Relaxed structures from a DFT study of a C dangling bond (backed by three Si) near the interface of Al2O3 on 4H-SiC(0001)

They can include metastable forms and reference structures, such as a clean host or a free molecule. Learned potentials proposed many of the starting structures, and made any amorphous part.

A periodic cell (Al50C75H3O81Si75, net moment 1 μB), relaxed in HSE06:
284
Lattice="11.0974 0 0 -0.4268 11.0892 0 0.2194 0.2714 24.2736" pbc="T T T"
C 8.167 0.788 0.125
C 10.317 3.073 0.223
C 7.298 3.73 0.217
C 4.273 4.428 0.183
C 6.472 6.647 0.225
C 0.432 8.198 0.205
C 8.668 8.905 0.247
C 5.577 9.617 0.184
C 0.047 0.081 0.287
C 5.163 1.506 0.321
C 3.419 7.508 0.279
C 2.578 10.47 0.272
C 2.207 2.328 0.372
C 1.286 5.227 0.375
C 9.447 5.954 0.539
Si 6.475 0.255 0.808
Si 8.598 2.512 0.795
Si 4.728 6.182 0.77
Si 6.885 8.391 0.792
Si 0.451 1.83 0.881
Si 5.595 3.257 0.851
Si 7.709 5.431 0.892
Si 1.695 7.006 0.873
Si 3.911 9.201 0.905
Si 0.865 9.89 0.884
Si 8.991 10.673 0.856
Si 3.48 1.062 0.988
Si 2.629 4.045 1.007
Si 9.907 7.695 0.969
Si 10.71 4.716 1.064
C 6.462 0.288 2.727
C 8.594 2.513 2.726
C 4.728 6.217 2.707
C 6.9 8.43 2.712
C 3.466 1.049 2.831
C 0.486 1.794 2.777
C 5.595 3.259 2.754
C 7.725 5.461 2.791
C 1.744 6.959 2.777
C 9.875 7.696 2.837
C 3.884 9.197 2.779
C 0.909 9.916 2.775
C 9.016 10.659 2.754
C 2.613 4.015 2.852
C 10.717 4.727 2.897
Si 1.749 0.548 3.418
Si 9.864 1.294 3.393
Si 6.887 2.019 3.366
Si 3.907 2.78 3.438
Si 8.991 4.225 3.432
Si 6.008 4.987 3.389
Si 3.04 5.751 3.417
Si 8.154 7.195 3.402
Si 5.179 7.94 3.357
Si 2.181 8.683 3.412
Si 10.294 9.433 3.414
Si 7.31 10.153 3.376
Si 4.338 10.902 3.414
Si 0.909 3.497 3.467
Si 0.055 6.47 3.46
C 1.755 0.548 5.306
C 9.866 1.295 5.293
C 6.879 2.023 5.274
C 3.899 2.771 5.319
C 0.91 3.501 5.339
C 9.003 4.238 5.318
C 6.016 4.99 5.286
C 3.04 5.736 5.309
C 0.054 6.466 5.335
C 8.155 7.204 5.295
C 5.173 7.942 5.267
C 2.185 8.681 5.304
C 10.295 9.432 5.302
C 7.306 10.155 5.276
C 4.323 10.9 5.3
Si 6.457 0.298 5.912
Si 3.466 1.041 5.925
Si 0.477 1.775 5.938
Si 8.577 2.515 5.926
Si 5.611 3.264 5.919
Si 2.619 4.006 5.94
Si 10.717 4.736 5.944
Si 7.725 5.48 5.922
Si 4.748 6.225 5.923
Si 1.761 6.959 5.945
Si 9.863 7.704 5.926
Si 6.875 8.435 5.915
Si 3.896 9.173 5.92
Si 0.906 9.911 5.93
Si 9.009 10.658 5.916
C 6.447 0.296 7.797
C 3.466 1.044 7.807
C 0.482 1.774 7.82
C 8.573 2.518 7.813
C 5.614 3.269 7.805
C 2.618 4.002 7.823
C 10.718 4.735 7.825
C 7.736 5.487 7.803
C 4.75 6.224 7.812
C 1.76 6.949 7.827
C 9.865 7.707 7.802
C 6.872 8.436 7.802
C 3.89 9.175 7.815
C 0.91 9.903 7.813
C 9.007 10.659 7.801
Si 8.141 0.789 8.438
Si 5.178 1.54 8.422
Si 2.194 2.276 8.447
Si 10.284 3.001 8.435
Si 4.33 4.496 8.438
Si 9.44 5.987 8.442
Si 0.474 8.177 8.449
Si 8.577 8.932 8.435
Si 10.724 11.131 8.433
Si 7.315 3.778 8.454
Si 1.331 5.224 8.46
Si 6.461 6.71 8.451
Si 3.466 7.45 8.453
Si 5.597 9.662 8.456
Si 2.612 10.413 8.45
C 8.118 0.783 10.333
C 5.178 1.554 10.293
C 10.271 2.987 10.313
C 4.331 4.49 10.332
C 9.458 6.004 10.312
C 6.466 6.706 10.334
C 3.456 7.445 10.348
C 0.483 8.164 10.342
C 8.572 8.94 10.311
C 10.728 11.117 10.314
C 2.2 2.282 10.355
C 7.325 3.801 10.369
C 1.328 5.206 10.365
C 5.586 9.655 10.36
C 2.61 10.427 10.354
Si 0.475 1.762 10.896
Si 8.555 2.505 10.896
Si 5.626 3.268 10.916
Si 2.628 4.005 10.945
Si 10.686 4.726 10.939
Si 4.765 6.222 10.939
Si 0.907 9.882 10.949
Si 8.998 10.658 10.902
Si 6.402 0.295 10.975
Si 3.491 1.069 10.957
Si 7.787 5.548 11.031
Si 1.753 6.922 10.964
Si 9.856 7.726 10.956
Si 6.874 8.424 10.992
Si 3.877 9.168 10.953
H 0.499 1.717 12.371
H 4.736 6.196 12.429
O 10.569 4.66 12.521
O 9.075 10.738 12.535
O 6.174 0.345 12.604
O 3.637 1.163 12.634
O 8.437 2.443 12.558
O 5.62 3.196 12.589
O 2.788 4.022 12.626
O 1.836 6.877 12.627
O 9.746 7.904 12.609
O 6.911 8.291 12.589
O 3.753 9.26 12.604
O 0.887 9.683 12.592
O 7.995 5.721 12.658
Al 4.035 2.916 13.549
Al 8.111 7.431 13.549
Al 4.244 10.83 13.47
Al 9.562 1.042 13.746
Al 9.365 4.092 13.664
Al 2.01 8.49 13.668
Al 10.161 9.438 13.683
Al 6.91 2.367 13.75
Al 2.554 5.42 13.931
O 10.329 2.61 14.136
O 10.47 11.116 14.409
O 7.955 1.03 14.599
O 5.144 1.963 14.636
O 7.745 3.776 14.584
O 8.698 8.906 14.613
O 2.717 10.137 14.593
O 3.935 4.395 14.728
O 2.873 7.082 14.723
O 0.477 8.784 14.772
O 2.016 1.658 14.891
Al 1.082 11.033 14.873
O 1.268 4.542 14.956
Al 0.705 2.791 15.061
O 9.773 5.211 15.057
O 5.142 10.477 15.135
O 7.638 6.821 15.237
Al 7.965 5.14 15.722
Al 6.678 11.188 15.777
Al 0.147 5.483 15.978
Al 3.815 9.62 16.062
Al 4.735 1.38 16.242
Al 8.152 8.384 16.219
Al 4.437 4.39 16.417
Al 2.835 7.164 16.48
O 10.956 2.395 16.643
O 0.969 6.893 16.613
Al 0.371 8.622 16.6
O 0.577 10.67 16.623
O 6.223 4.375 16.758
O 4.525 8.011 16.823
O 2.305 8.883 16.845
O 6.395 1.385 16.892
O 7.362 10.018 16.891
O 3.466 11.123 17.023
O 4.041 2.773 17.138
O 9.704 8.461 17.154
O 8.884 5.073 17.323
O 3.247 5.535 17.264
Al 0.233 0.944 17.562
O 0.346 4.708 17.636
Al 6.846 2.95 17.694
O 7.29 7.452 17.714
Al 10.036 3.575 17.756
Al 1.918 10.44 17.855
O 8.527 2.631 18.086
Al 5.627 7.787 18.201
O 1.841 1.092 18.379
Al 1.877 5.168 18.416
Al 8.638 6.482 18.369
O 9.653 11.238 18.541
Al 3.267 2.112 18.581
O 0.579 9.064 18.625
Al 7.123 10.32 18.677
O 5.545 9.487 18.888
Al 9.898 9.071 18.98
O 10.622 2.634 19.248
O 2.364 3.554 19.211
O 2.699 9.988 19.346
Al 9.147 1.467 19.399
O 6.161 3.465 19.361
O 9.813 7.246 19.433
O 7.366 0.819 19.548
O 4.594 1.189 19.484
O 5.358 6.464 19.514
O 8.19 9.316 19.61
O 1.692 6.432 19.685
Al 4.305 10.469 19.675
O 8.131 5.518 19.776
Al 1.778 8.421 19.84
Al 6.473 5.122 19.948
Al 0.997 2.851 20.134
Al 5.916 2.054 20.453
O 3.37 8.121 20.619
Al 9.423 6.305 20.946
O 10.205 9.704 20.957
O 1.511 1.376 21.053
Al 4.426 6.888 21.061
O 9.611 1.157 21.203
O 0.663 4.193 21.209
Al 1.506 5.815 21.431
Al 8.513 9.201 21.408
O 4.503 10.321 21.439
Al 11.149 0.266 21.499
O 1.363 9.088 21.526
O 4.419 2.555 21.612
O 3.422 5.469 21.608
O 11.021 6.84 21.746
O 8.271 7.42 21.713
O 7.204 2.347 21.79
O 6.438 5.152 21.785
O 5.72 7.876 21.86
O 9.228 4.731 22.048
Al 3.022 9.325 22.047
O 7.258 10.365 21.97
Al 2.982 1.443 22.134
Al 8.253 0.947 22.382
Al 7.648 3.965 22.526
Al -0.014 8.519 22.532
Al 5.745 9.594 22.491
Al 3.94 4.064 22.624
Al 6.886 6.79 22.571
Al 10.822 4.266 22.757
O 2.757 10.962 23.047
O 0.385 0.345 23.149
O 3.526 8.055 23.144
O 9.358 9.157 23.125
O 2.613 2.814 23.193
O 1.234 5.27 23.236
H 5.357 1.775 23.502

A periodic cell (Al50C75H3O81Si75, charge -1), relaxed in HSE06:
284
Lattice="11.0974 0 0 -0.4268 11.0892 0 0.2194 0.2714 24.2736" pbc="T T T"
C 8.188 0.779 0.127
C 10.331 3.113 0.224
C 7.311 3.718 0.208
C 4.293 4.422 0.187
C 6.513 6.629 0.222
C 0.456 8.176 0.231
C 8.703 8.871 0.238
C 5.598 9.612 0.184
C 0.063 0.078 0.282
C 5.177 1.499 0.323
C 9.532 5.878 0.316
C 3.448 7.502 0.285
C 2.586 10.462 0.267
C 2.219 2.33 0.376
C 1.327 5.242 0.424
Si 6.497 0.252 0.806
Si 8.635 2.522 0.781
Si 5.619 3.254 0.848
Si 7.819 5.423 0.846
Si 4.764 6.173 0.767
Si 6.912 8.374 0.778
Si 9.013 10.65 0.846
Si 0.445 1.855 0.85
Si 1.728 7.004 0.908
Si 9.918 7.583 0.933
Si 3.932 9.198 0.899
Si 0.873 9.879 0.884
Si 3.489 1.059 0.982
Si 2.648 4.043 1.016
Si 10.713 4.731 1.101
C 6.479 0.282 2.727
C 8.609 2.506 2.727
C 4.749 6.21 2.708
C 6.92 8.42 2.706
C 9.033 10.647 2.748
C 3.48 1.042 2.829
C 0.5 1.789 2.768
C 5.613 3.252 2.755
C 7.75 5.451 2.768
C 1.768 6.961 2.806
C 9.891 7.674 2.818
C 3.901 9.193 2.778
C 0.923 9.908 2.777
C 2.634 4.008 2.863
C 10.745 4.722 2.93
Si 5.199 7.934 3.349
Si 1.758 0.545 3.409
Si 9.88 1.288 3.381
Si 6.907 2.014 3.361
Si 3.926 2.773 3.436
Si 9.011 4.221 3.428
Si 6.04 4.983 3.373
Si 3.062 5.745 3.422
Si 8.175 7.178 3.388
Si 2.199 8.682 3.417
Si 10.305 9.41 3.395
Si 7.328 10.144 3.367
Si 4.354 10.898 3.409
Si 0.926 3.489 3.469
Si 0.071 6.464 3.467
C 1.768 0.542 5.304
C 9.881 1.287 5.29
C 6.893 2.016 5.274
C 3.914 2.763 5.321
C 0.927 3.491 5.347
C 9.016 4.231 5.321
C 6.033 4.984 5.282
C 3.057 5.729 5.316
C 0.069 6.463 5.345
C 8.169 7.195 5.291
C 5.188 7.936 5.266
C 2.201 8.678 5.31
C 10.308 9.422 5.294
C 7.32 10.148 5.273
C 4.337 10.895 5.299
Si 6.471 0.292 5.906
Si 3.479 1.035 5.921
Si 0.49 1.768 5.935
Si 8.591 2.509 5.92
Si 5.626 3.259 5.913
Si 2.634 3.998 5.939
Si 10.731 4.729 5.939
Si 7.74 5.473 5.916
Si 4.765 6.217 5.919
Si 1.776 6.954 5.944
Si 9.875 7.698 5.921
Si 6.89 8.428 5.907
Si 3.911 9.168 5.918
Si 0.917 9.906 5.924
Si 9.023 10.65 5.907
C 6.457 0.29 7.796
C 3.476 1.038 7.807
C 0.492 1.768 7.821
C 8.583 2.511 7.813
C 5.625 3.264 7.805
C 2.63 3.996 7.827
C 10.73 4.729 7.826
C 7.747 5.481 7.803
C 4.762 6.218 7.812
C 1.772 6.944 7.83
C 9.874 7.702 7.802
C 6.883 8.431 7.8
C 3.902 9.169 7.816
C 0.919 9.898 7.812
C 9.018 10.653 7.798
Si 8.151 0.784 8.433
Si 5.188 1.535 8.42
Si 2.204 2.27 8.445
Si 10.294 2.995 8.432
Si 4.341 4.491 8.438
Si 9.451 5.982 8.438
Si 6.472 6.705 8.448
Si 0.484 8.172 8.446
Si 8.587 8.927 8.431
Si 2.621 10.407 8.447
Si 10.733 11.125 8.43
Si 7.325 3.772 8.451
Si 1.342 5.218 8.458
Si 3.478 7.445 8.452
Si 5.608 9.657 8.452
C 8.123 0.779 10.331
C 5.184 1.549 10.294
C 10.277 2.981 10.312
C 4.339 4.485 10.336
C 9.466 5.999 10.311
C 6.475 6.701 10.332
C 0.49 8.159 10.34
C 8.579 8.936 10.309
C 10.734 11.112 10.314
C 2.206 2.278 10.357
C 7.33 3.796 10.371
C 1.336 5.201 10.366
C 3.464 7.44 10.35
C 5.593 9.651 10.358
C 2.616 10.421 10.354
Si 0.48 1.758 10.896
Si 8.561 2.5 10.895
Si 5.63 3.262 10.922
Si 2.635 4.002 10.947
Si 10.694 4.721 10.935
Si 4.773 6.218 10.939
Si 0.912 9.877 10.947
Si 9.002 10.654 10.9
Si 6.407 0.291 10.975
Si 3.496 1.063 10.957
Si 7.795 5.542 11.027
Si 1.759 6.919 10.964
Si 9.863 7.722 10.954
Si 6.881 8.419 10.987
Si 3.884 9.164 10.953
H 0.5 1.714 12.371
H 4.747 6.193 12.43
O 10.576 4.649 12.517
O 9.07 10.738 12.534
O 6.173 0.344 12.603
O 3.636 1.158 12.634
O 8.438 2.442 12.559
O 5.614 3.187 12.599
O 2.788 4.02 12.63
O 1.834 6.876 12.627
O 9.748 7.902 12.607
O 6.915 8.283 12.584
O 3.76 9.258 12.602
O 0.885 9.679 12.59
O 8.006 5.711 12.655
Al 8.115 7.43 13.547
Al 4.245 10.824 13.474
Al 4.022 2.906 13.561
Al 9.551 1.045 13.748
Al 9.36 4.096 13.655
Al 1.997 8.487 13.675
Al 10.156 9.441 13.682
Al 6.904 2.37 13.756
Al 2.542 5.412 13.943
O 10.319 2.612 14.144
O 10.465 11.121 14.403
O 7.941 1.036 14.6
O 7.737 3.78 14.583
O 8.692 8.911 14.605
O 2.706 10.131 14.588
O 5.117 1.95 14.655
O 3.917 4.386 14.747
O 2.858 7.075 14.729
O 0.465 8.789 14.773
O 2.006 1.66 14.893
Al 1.074 11.031 14.879
O 1.253 4.543 14.963
O 9.767 5.224 15.034
Al 0.693 2.793 15.074
O 5.142 10.444 15.116
O 7.629 6.825 15.224
Al 7.97 5.151 15.71
Al 6.645 11.2 15.774
Al 0.127 5.487 15.985
Al 3.81 9.612 16.056
Al 8.13 8.406 16.211
Al 4.692 1.406 16.278
Al 4.408 4.392 16.444
Al 2.812 7.163 16.489
O 0.947 6.902 16.605
Al 0.352 8.628 16.611
O 0.562 10.669 16.62
O 10.951 2.408 16.657
O 6.193 4.369 16.768
O 4.507 8.003 16.817
O 2.295 8.884 16.845
O 6.364 1.395 16.894
O 7.347 10.039 16.881
O 3.461 11.108 17.012
O 3.99 2.785 17.182
O 9.68 8.461 17.151
O 8.892 5.102 17.301
O 3.215 5.536 17.285
Al 0.231 0.953 17.569
O 0.334 4.722 17.642
Al 6.826 2.953 17.708
O 7.263 7.48 17.682
Al 10.027 3.59 17.778
Al 1.91 10.441 17.857
O 8.512 2.652 18.082
Al 5.606 7.797 18.2
Al 8.626 6.529 18.33
O 1.837 1.079 18.365
Al 1.849 5.17 18.453
O 9.636 11.264 18.528
Al 3.21 2.136 18.645
O 0.569 9.056 18.609
Al 7.101 10.334 18.67
O 5.518 9.502 18.874
Al 9.89 9.1 18.998
O 10.595 2.671 19.279
O 2.295 3.568 19.277
Al 9.131 1.484 19.406
O 6.134 3.465 19.364
O 9.803 7.259 19.419
O 2.661 9.998 19.37
O 7.348 0.833 19.531
O 4.562 1.186 19.492
O 5.329 6.479 19.498
O 8.167 9.325 19.59
O 8.068 5.564 19.707
O 1.676 6.45 19.706
Al 4.278 10.462 19.692
Al 1.764 8.401 19.841
Al 6.433 5.131 19.934
Al 0.902 2.944 20.27
Al 5.887 2.053 20.462
O 3.381 8.136 20.605
Al 9.347 6.303 20.894
O 10.196 9.743 20.89
O 1.481 1.412 21.063
Al 4.425 6.896 21.069
O 9.587 1.161 21.198
O 0.572 4.291 21.297
Al 8.522 9.217 21.393
O 4.497 10.315 21.45
Al 11.125 0.28 21.499
Al 1.522 5.803 21.463
O 1.333 8.97 21.546
O 4.403 2.557 21.604
O 3.433 5.465 21.591
O 8.236 7.45 21.661
O 7.17 2.332 21.791
O 6.386 5.156 21.767
O 10.941 6.745 21.787
O 5.714 7.872 21.871
O 9.095 4.766 21.95
O 7.261 10.367 21.968
Al 2.956 1.454 22.14
Al 2.999 9.307 22.054
Al 8.247 0.954 22.391
Al 7.604 3.96 22.515
Al 5.749 9.59 22.492
Al 3.948 4.072 22.629
Al 6.898 6.787 22.566
Al -0.015 8.417 22.601
Al 10.63 4.791 22.91
O 2.732 10.954 23.034
O 0.384 0.31 23.142
O 3.529 8.047 23.148
O 9.386 9.128 23.103
O 2.633 2.825 23.201
O 1.311 5.381 23.277
H 5.369 1.769 23.503

A periodic cell (Al50C75H3O81Si75, charge +1), relaxed in HSE06:
284
Lattice="11.0974 0 0 -0.4268 11.0892 0 0.2194 0.2714 24.2736" pbc="T T T"
C 8.159 0.788 0.123
C 10.305 3.071 0.223
C 7.287 3.72 0.214
C 4.263 4.427 0.177
C 6.457 6.65 0.215
C 0.42 8.194 0.2
C 5.569 9.614 0.182
C 0.037 0.079 0.284
C 5.156 1.501 0.315
C 3.408 7.509 0.271
C 8.652 8.908 0.252
C 2.571 10.467 0.263
C 2.201 2.326 0.366
C 1.271 5.227 0.37
C 9.409 5.957 0.728
Si 6.468 0.253 0.807
Si 8.588 2.504 0.801
Si 5.577 3.249 0.847
Si 4.709 6.18 0.764
Si 6.872 8.395 0.797
Si 0.451 1.825 0.884
Si 7.643 5.414 0.878
Si 1.687 7.006 0.873
Si 3.903 9.201 0.903
Si 0.861 9.895 0.884
Si 8.981 10.679 0.859
Si 3.473 1.058 0.985
Si 2.625 4.04 1.004
Si 9.906 7.744 0.989
Si 10.727 4.678 1.087
C 6.461 0.287 2.724
C 8.593 2.513 2.726
C 5.596 3.258 2.748
C 4.728 6.217 2.699
C 6.898 8.429 2.712
C 3.466 1.048 2.827
C 0.486 1.792 2.777
C 2.614 4.014 2.849
C 7.756 5.471 2.792
C 1.742 6.958 2.774
C 3.882 9.196 2.776
C 0.91 9.916 2.773
C 9.014 10.659 2.754
C 10.72 4.726 2.919
C 9.875 7.689 2.856
Si 1.753 0.548 3.422
Si 9.864 1.293 3.399
Si 6.885 2.016 3.369
Si 3.906 2.777 3.44
Si 8.998 4.212 3.447
Si 5.994 4.983 3.38
Si 3.04 5.749 3.42
Si 8.15 7.209 3.417
Si 5.176 7.942 3.36
Si 2.182 8.683 3.415
Si 10.3 9.449 3.42
Si 7.307 10.155 3.381
Si 4.337 10.901 3.416
Si 0.923 3.486 3.476
Si 0.066 6.469 3.476
C 1.756 0.548 5.306
C 9.868 1.294 5.293
C 6.881 2.022 5.272
C 3.901 2.772 5.316
C 0.912 3.5 5.342
C 9.005 4.237 5.322
C 6.025 4.992 5.274
C 3.043 5.736 5.307
C 0.057 6.465 5.342
C 8.156 7.205 5.299
C 5.174 7.943 5.265
C 2.186 8.68 5.303
C 10.296 9.43 5.301
C 7.307 10.155 5.275
C 4.324 10.9 5.298
Si 6.457 0.297 5.916
Si 3.468 1.041 5.929
Si 0.478 1.772 5.945
Si 8.577 2.512 5.933
Si 5.614 3.261 5.919
Si 2.623 4.006 5.945
Si 7.729 5.481 5.929
Si 4.75 6.229 5.923
Si 9.865 7.705 5.935
Si 6.874 8.438 5.921
Si 3.897 9.174 5.924
Si 0.911 9.911 5.935
Si 9.007 10.658 5.921
Si 10.72 4.734 5.954
Si 1.766 6.959 5.952
C 6.449 0.296 7.796
C 3.467 1.044 7.806
C 0.484 1.774 7.821
C 8.575 2.517 7.814
C 5.617 3.271 7.801
C 2.62 4.002 7.823
C 10.72 4.734 7.828
C 7.738 5.487 7.803
C 4.753 6.223 7.808
C 1.763 6.949 7.829
C 9.867 7.707 7.804
C 6.873 8.437 7.802
C 3.892 9.175 7.814
C 0.912 9.903 7.813
C 9.009 10.659 7.801
Si 8.143 0.789 8.442
Si 5.18 1.54 8.424
Si 10.286 3 8.441
Si 4.333 4.497 8.44
Si 9.442 5.987 8.447
Si 8.579 8.933 8.44
Si 10.726 11.131 8.437
Si 2.197 2.275 8.451
Si 7.317 3.778 8.458
Si 1.334 5.223 8.465
Si 6.463 6.711 8.454
Si 3.469 7.451 8.455
Si 0.477 8.177 8.454
Si 5.599 9.663 8.459
Si 2.614 10.413 8.454
C 8.12 0.783 10.333
C 5.181 1.555 10.292
C 10.273 2.987 10.316
C 4.334 4.49 10.33
C 9.459 6.004 10.314
C 6.468 6.707 10.334
C 3.459 7.445 10.348
C 0.485 8.164 10.343
C 8.574 8.94 10.312
C 10.731 11.117 10.315
C 2.202 2.282 10.355
C 7.328 3.802 10.368
C 1.33 5.205 10.366
C 5.587 9.656 10.359
C 2.612 10.427 10.354
Si 0.477 1.762 10.9
Si 8.557 2.505 10.899
Si 5.628 3.269 10.918
Si 2.631 4.005 10.947
Si 10.688 4.727 10.943
Si 4.767 6.222 10.941
Si 9 10.658 10.906
Si 6.404 0.295 10.976
Si 3.494 1.069 10.959
Si 7.788 5.549 11.035
Si 1.755 6.922 10.966
Si 9.858 7.726 10.96
Si 6.876 8.424 10.994
Si 3.879 9.168 10.955
Si 0.91 9.883 10.952
H 0.503 1.716 12.374
H 4.739 6.196 12.431
O 10.569 4.663 12.524
O 9.078 10.738 12.537
O 6.175 0.342 12.603
O 3.64 1.164 12.634
O 8.439 2.443 12.559
O 5.623 3.198 12.587
O 2.791 4.023 12.624
O 1.839 6.876 12.626
O 9.747 7.905 12.61
O 6.911 8.293 12.59
O 3.755 9.261 12.604
O 0.891 9.684 12.594
O 7.994 5.724 12.659
Al 4.039 2.92 13.55
Al 4.246 10.831 13.469
Al 8.11 7.433 13.551
Al 9.565 1.043 13.749
Al 9.37 4.093 13.67
Al 2.011 8.489 13.671
Al 10.163 9.438 13.686
Al 6.913 2.37 13.754
Al 2.557 5.422 13.931
O 10.334 2.611 14.136
O 10.474 11.116 14.41
O 7.959 1.031 14.6
O 5.152 1.971 14.635
O 7.748 3.777 14.586
O 8.698 8.908 14.613
O 2.718 10.137 14.596
O 3.938 4.401 14.725
O 2.874 7.085 14.723
O 0.477 8.777 14.772
O 2.021 1.661 14.893
Al 1.087 11.038 14.871
O 1.272 4.545 14.955
Al 0.709 2.793 15.06
O 9.774 5.212 15.065
O 5.138 10.489 15.141
O 7.637 6.823 15.241
Al 7.962 5.142 15.724
Al 6.684 11.188 15.776
Al 0.151 5.485 15.976
Al 3.814 9.624 16.064
Al 4.741 1.375 16.235
Al 8.154 8.383 16.217
Al 4.441 4.393 16.412
Al 2.841 7.166 16.48
O 10.957 2.394 16.642
O 0.976 6.892 16.622
Al 0.377 8.62 16.595
O 0.581 10.671 16.623
O 6.227 4.38 16.756
O 4.528 8.016 16.821
O 6.398 1.382 16.895
O 2.307 8.885 16.853
O 7.364 10.017 16.895
O 3.466 11.126 17.031
O 4.05 2.773 17.129
O 9.707 8.46 17.153
O 8.877 5.067 17.33
O 3.253 5.539 17.264
Al 0.233 0.941 17.555
O 0.344 4.708 17.635
Al 6.849 2.951 17.681
Al 10.034 3.573 17.75
O 7.296 7.451 17.724
Al 1.917 10.445 17.857
O 8.527 2.623 18.081
Al 5.63 7.788 18.194
O 1.836 1.101 18.385
Al 1.876 5.173 18.406
Al 8.642 6.476 18.372
O 9.66 11.234 18.548
Al 3.273 2.114 18.566
O 0.576 9.069 18.63
Al 7.122 10.322 18.676
O 5.547 9.486 18.892
Al 9.894 9.07 18.96
O 10.616 2.637 19.249
O 2.373 3.558 19.202
Al 9.149 1.468 19.394
O 6.17 3.464 19.356
O 9.81 7.252 19.439
O 2.693 9.996 19.352
O 4.594 1.192 19.483
O 5.364 6.46 19.511
O 7.365 0.82 19.559
O 8.197 9.326 19.615
O 1.684 6.433 19.686
Al 4.304 10.473 19.665
O 8.143 5.512 19.793
Al 1.778 8.422 19.831
Al 6.479 5.117 19.937
Al 1.007 2.841 20.108
Al 5.927 2.047 20.438
O 3.373 8.122 20.608
Al 9.423 6.312 20.948
Al 4.421 6.882 21.04
O 10.208 9.696 20.993
O 1.509 1.376 21.055
O 9.612 1.161 21.206
O 0.668 4.182 21.198
Al 1.498 5.815 21.422
Al 8.507 9.204 21.406
O 4.501 10.325 21.435
Al 11.149 0.272 21.495
O 1.369 9.083 21.522
O 4.422 2.555 21.613
O 3.413 5.472 21.61
O 8.268 7.421 21.725
O 7.206 2.351 21.792
O 6.437 5.15 21.783
O 11.012 6.843 21.764
O 5.707 7.876 21.858
Al 3.026 9.325 22.031
O 7.255 10.365 21.975
Al 2.989 1.442 22.122
O 9.235 4.747 22.094
Al 8.25 0.947 22.374
Al 7.644 3.965 22.517
Al -0.025 8.545 22.505
Al 5.739 9.597 22.483
Al 3.935 4.061 22.611
Al 6.87 6.79 22.554
Al 10.839 4.219 22.735
O 2.755 10.961 23.044
O 3.513 8.058 23.142
O 9.343 9.152 23.14
O 0.377 0.335 23.151
O 2.607 2.809 23.189
O 1.217 5.256 23.237
H 5.35 1.77 23.496
